Relaxed crystal structures

NaCa3Mn8O16 (Pm), relaxed in r2SCAN+U:
{"group": "Pm", "cell": {"a": 9.371, "b": 2.908, "c": 10.971, "beta": 90.13}, "sites": [["Na", "1a", 0.7604, 0, 0.6534], ["Ca", "1b", 0.7407, 0.5, 0.155], ["Ca", "1b", 0.2376, 0.5, 0.3428], ["Ca", "1a", 0.2604, 0, 0.8408], ["Mn", "1a", 0.409, 0, 0.097], ["Mn", "1b", 0.09, 0.5, 0.5983], ["Mn", "1b", 0.5949, 0.5, 0.8971], ["Mn", "1a", 0.907, 0, 0.4024], ["Mn", "1a", 0.4476, 0, 0.6186], ["Mn", "1b", 0.0562, 0.5, 0.1171], ["Mn", "1b", 0.5549, 0.5, 0.3806], ["Mn", "1a", 0.9424, 0, 0.8772], ["O", "1a", 0.1853, 0, 0.1684], ["O", "1b", 0.3141, 0.5, 0.6671], ["O", "1b", 0.8134, 0.5, 0.8404], ["O", "1a", 0.6839, 0, 0.3304], ["O", "1a", 0.13, 0, 0.4808], ["O", "1b", 0.372, 0.5, 0.9806], ["O", "1b", 0.8809, 0.5, 0.5166], ["O", "1a", 0.6272, 0, 0.0176], ["O", "1a", 0.5346, 0, 0.794], ["O", "1b", 0.9557, 0.5, 0.2925], ["O", "1b", 0.4599, 0.5, 0.2045], ["O", "1a", 0.047, 0, 0.7064], ["O", "1a", 0.42, 0, 0.416], ["O", "1b", 0.0787, 0.5, 0.9173], ["O", "1b", 0.5717, 0.5, 0.5733], ["O", "1a", 0.9228, 0, 0.0782]]}

CaMn2O4 (P-6), relaxed in r2SCAN+U:
{"group": "P-6", "cell": {"a": 9.633, "c": 2.902}, "sites": [["Ca", "1a", 0, 0, 0], ["Ca", "1e", "2/3", "1/3", 0], ["Ca", "1d", "1/3", "2/3", 0.5], ["Mn", "3j", 0.9749, 0.3175, 0], ["Mn", "3k", 0.022, 0.665, 0.5], ["O", "3j", 0.1356, 0.6289, 0], ["O", "3k", 0.8781, 0.3795, 0.5], ["O", "3j", 0.3018, 0.2162, 0], ["O", "3k", 0.7482, 0.8142, 0.5]]}

CaMnFeO4 (P-6), relaxed in r2SCAN+U:
{"group": "P-6", "cell": {"a": 9.449, "c": 2.958}, "sites": [["Ca", "1a", 0, 0, 0], ["Ca", "1e", "2/3", "1/3", 0], ["Ca", "1d", "1/3", "2/3", 0.5], ["Fe", "3j", 0.9808, 0.3247, 0], ["Mn", "3k", 0.0099, 0.6551, 0.5], ["O", "3j", 0.1275, 0.6138, 0], ["O", "3k", 0.8774, 0.3876, 0.5], ["O", "3j", 0.3121, 0.2124, 0], ["O", "3k", 0.744, 0.8237, 0.5]]}

CaMnFeO4 (Pnma), relaxed in r2SCAN+U:
{"group": "Pnma", "cell": {"a": 9.09, "b": 2.958, "c": 11.178}, "sites": [["Ca", "4c", 0.7591, 0.25, 0.6585], ["Fe", "4c", 0.4163, 0.25, 0.0999], ["Mn", "4c", 0.4361, 0.25, 0.6166], ["O", "4c", 0.1977, 0.25, 0.1626], ["O", "4c", 0.1248, 0.25, 0.4731], ["O", "4c", 0.5316, 0.25, 0.792], ["O", "4c", 0.4263, 0.25, 0.4177]]}

CaMn3O6 (P21/c), relaxed in r2SCAN+U:
{"group": "P2_1/a", "cell": {"a": 10.715, "b": 11.327, "c": 8.514, "beta": 122.44}, "sites": [["Ca", "4e", 0.7589, 0.6664, 0.8949], ["Ca", "4e", 0.7505, 0.6661, 0.2802], ["Mn", "4e", 0.4167, 0.0951, 0.3609], ["Mn", "4e", 0.4143, 0.0944, 0.6914], ["Mn", "4e", 0.4142, 0.0959, 0.0259], ["Mn", "4e", 0.4433, 0.6153, 0.3808], ["Mn", "4e", 0.4327, 0.621, 0.7042], ["Mn", "4e", 0.4222, 0.6006, 0.0325], ["O", "4e", 0.2125, 0.1484, 0.2253], ["O", "4e", 0.1937, 0.1552, 0.5515], ["O", "4e", 0.2104, 0.1588, 0.8871], ["O", "4e", 0.1108, 0.4785, 0.1556], ["O", "4e", 0.1119, 0.4789, 0.4939], ["O", "4e", 0.1353, 0.488, 0.8428], ["O", "4e", 0.5212, 0.8067, 0.4344], ["O", "4e", 0.5401, 0.802, 0.7761], ["O", "4e", 0.5286, 0.8033, 0.0998], ["O", "4e", 0.4272, 0.4176, 0.3612], ["O", "4e", 0.4352, 0.4195, 0.7131], ["O", "4e", 0.4278, 0.4093, 0.0313]]}

CaMnCrO4 (Pc), relaxed in r2SCAN+U:
{"group": "Pc", "cell": {"a": 3.013, "b": 10.665, "c": 9.134, "beta": 92.21}, "sites": [["Ca", "2a", 0, 0.0905, 0], ["Ca", "2a", 0.4656, 0.4085, 0.4812], ["Mn", "2a", 0.4722, 0.3626, 0.8024], ["Mn", "2a", 0.4996, 0.1484, 0.3231], ["Cr", "2a", 0.0243, 0.1381, 0.6795], ["Cr", "2a", 0.9476, 0.3531, 0.1574], ["O", "2a", 0.03, 0.3205, 0.6539], ["O", "2a", 0.0405, 0.0339, 0.2656], ["O", "2a", 0.4578, 0.2286, 0.1221], ["O", "2a", 0.4581, 0.4662, 0.2138], ["O", "2a", 0.51, 0.0885, 0.5387], ["O", "2a", 0.5289, 0.1778, 0.8209], ["O", "2a", 0.9282, 0.4146, 0.948], ["O", "2a", 0.9417, 0.2773, 0.3563]]}

CaMnAlO4 (Pc), relaxed in r2SCAN+U:
{"group": "Pc", "cell": {"a": 2.923, "b": 10.428, "c": 9.246, "beta": 92.22}, "sites": [["Ca", "2a", 0, 0.096, 0], ["Ca", "2a", 0.4872, 0.4041, 0.4827], ["Mn", "2a", 0.4818, 0.3625, 0.8018], ["Mn", "2a", 0.5064, 0.1466, 0.3212], ["Al", "2a", 0.0211, 0.1364, 0.6805], ["Al", "2a", 0.9691, 0.3557, 0.152], ["O", "2a", 0.0343, 0.3136, 0.6526], ["O", "2a", 0.0182, 0.032, 0.2713], ["O", "2a", 0.4754, 0.2384, 0.1142], ["O", "2a", 0.4732, 0.4642, 0.2126], ["O", "2a", 0.5121, 0.0872, 0.5556], ["O", "2a", 0.5179, 0.1758, 0.8193], ["O", "2a", 0.9406, 0.4162, 0.9541], ["O", "2a", 0.9845, 0.2729, 0.3477]]}

CaCuMnO4 (Pmc21), relaxed in r2SCAN+U:
{"group": "Pmc2_1", "cell": {"a": 2.921, "b": 10.696, "c": 9.185}, "sites": [["Ca", "2a", 0, 0.3965, 0.755], ["Ca", "2b", 0.5, 0.085, 0.2353], ["Cu", "2a", 0, 0.8527, 0.4241], ["Cu", "2a", 0, 0.3657, 0.4252], ["Mn", "2b", 0.5, 0.648, 0.5967], ["Mn", "2b", 0.5, 0.1333, 0.5472], ["O", "2a", 0, 0.9052, 0.1811], ["O", "2a", 0, 0.2404, 0.147], ["O", "2a", 0, 0.5434, 0.5428], ["O", "2a", 0, 0.158, 0.4158], ["O", "2b", 0.5, 0.5748, 0.7913], ["O", "2b", 0.5, 0.2779, 0.9028], ["O", "2b", 0.5, 0.9642, 0.4785], ["O", "2b", 0.5, 0.3107, 0.5726]]}

SrCa3Mn8O16 (Pm), relaxed in HSE06:
{"group": "Pm", "cell": {"a": 9.593, "b": 2.881, "c": 11.168, "beta": 90.01}, "sites": [["Sr", "1a", 0.7621, 0, 0.6614], ["Ca", "1b", 0.742, 0.5, 0.1578], ["Ca", "1b", 0.242, 0.5, 0.3414], ["Ca", "1a", 0.2598, 0, 0.8422], ["Mn", "1a", 0.4018, 0, 0.0964], ["Mn", "1b", 0.0969, 0.5, 0.5944], ["Mn", "1b", 0.5923, 0.5, 0.9087], ["Mn", "1a", 0.9068, 0, 0.4001], ["Mn", "1a", 0.4428, 0, 0.6201], ["Mn", "1b", 0.053, 0.5, 0.1232], ["Mn", "1b", 0.5504, 0.5, 0.3757], ["Mn", "1a", 0.9509, 0, 0.8859], ["O", "1a", 0.1749, 0, 0.1742], ["O", "1b", 0.3216, 0.5, 0.6734], ["O", "1b", 0.8272, 0.5, 0.8411], ["O", "1a", 0.6733, 0, 0.3248], ["O", "1a", 0.1318, 0, 0.4797], ["O", "1b", 0.3694, 0.5, 0.9815], ["O", "1b", 0.8739, 0.5, 0.5122], ["O", "1a", 0.6277, 0, 0.0231], ["O", "1a", 0.5491, 0, 0.804], ["O", "1b", 0.9467, 0.5, 0.2957], ["O", "1b", 0.4424, 0.5, 0.2009], ["O", "1a", 0.051, 0, 0.6985], ["O", "1a", 0.4214, 0, 0.4149], ["O", "1b", 0.082, 0.5, 0.9185], ["O", "1b", 0.5695, 0.5, 0.5811], ["O", "1a", 0.924, 0, 0.0835]]}

SrCa3Mn8O16 (Pmn21), relaxed in r2SCAN+U:
{"group": "Pmn2_1", "cell": {"a": 5.81, "b": 11.181, "c": 9.532}, "sites": [["Sr", "2a", 0, 0.4106, 0.7631], ["Ca", "2a", 0, 0.5928, 0.2605], ["Ca", "4b", 0.25, 0.0923, 0.2415], ["Mn", "2a", 0, 0.8494, 0.4056], ["Mn", "2a", 0, 0.151, 0.9052], ["Mn", "2a", 0, 0.3663, 0.4455], ["Mn", "2a", 0, 0.6351, 0.9452], ["Mn", "4b", 0.25, 0.656, 0.5946], ["Mn", "4b", 0.2503, 0.1271, 0.5541], ["O", "2a", 0, 0.9245, 0.1786], ["O", "2a", 0, 0.0762, 0.6788], ["O", "2a", 0, 0.2285, 0.1293], ["O", "2a", 0, 0.7711, 0.6313], ["O", "2a", 0, 0.552, 0.5428], ["O", "2a", 0, 0.4506, 0.0506], ["O", "2a", 0, 0.1664, 0.4229], ["O", "2a", 0, 0.8343, 0.9222], ["O", "4b", 0.2535, 0.5855, 0.8208], ["O", "4b", 0.2543, 0.2649, 0.8717], ["O", "4b", 0.2508, 0.9541, 0.4496], ["O", "4b", 0.2541, 0.3301, 0.5766]]}

SrCa3Mn8O16 (P1), relaxed in r2SCAN+U:
{"group": "P1", "cell": {"a": 9.209, "b": 3.155, "c": 10.675, "alpha": 90.04, "beta": 90, "gamma": 84.93}, "sites": [["Sr", "1a", 0.7531, 0.975, 0.6559], ["Ca", "1a", 0.7456, 0.535, 0.154], ["Ca", "1a", 0.2449, 0.5345, 0.3435], ["Ca", "1a", 0.2548, 0.9696, 0.8448], ["Mn", "1a", 0.4222, 0.0678, 0.1058], ["Mn", "1a", 0.0791, 0.4384, 0.6044], ["Mn", "1a", 0.575, 0.4388, 0.8966], ["Mn", "1a", 0.9256, 0.0664, 0.3916], ["Mn", "1a", 0.4275, 0.9389, 0.6093], ["Mn", "1a", 0.0684, 0.5631, 0.1117], ["Mn", "1a", 0.5652, 0.5668, 0.3856], ["Mn", "1a", 0.9348, 0.9445, 0.8914], ["O", "1a", 0.2184, 0.1004, 0.1629], ["O", "1a", 0.2812, 0.4033, 0.6622], ["O", "1a", 0.7835, 0.4148, 0.848], ["O", "1a", 0.7184, 0.1049, 0.3362], ["O", "1a", 0.1167, 0.0302, 0.4687], ["O", "1a", 0.384, 0.4714, 0.9697], ["O", "1a", 0.891, 0.4777, 0.5242], ["O", "1a", 0.6129, 0.032, 0.0313], ["O", "1a", 0.5115, 0.9097, 0.7792], ["O", "1a", 0.986, 0.5874, 0.278], ["O", "1a", 0.4838, 0.5894, 0.2191], ["O", "1a", 0.02, 0.9183, 0.7224], ["O", "1a", 0.4104, 0.991, 0.4297], ["O", "1a", 0.0882, 0.5146, 0.9335], ["O", "1a", 0.5779, 0.5124, 0.5632], ["O", "1a", 0.9141, 0.9907, 0.0692]]}
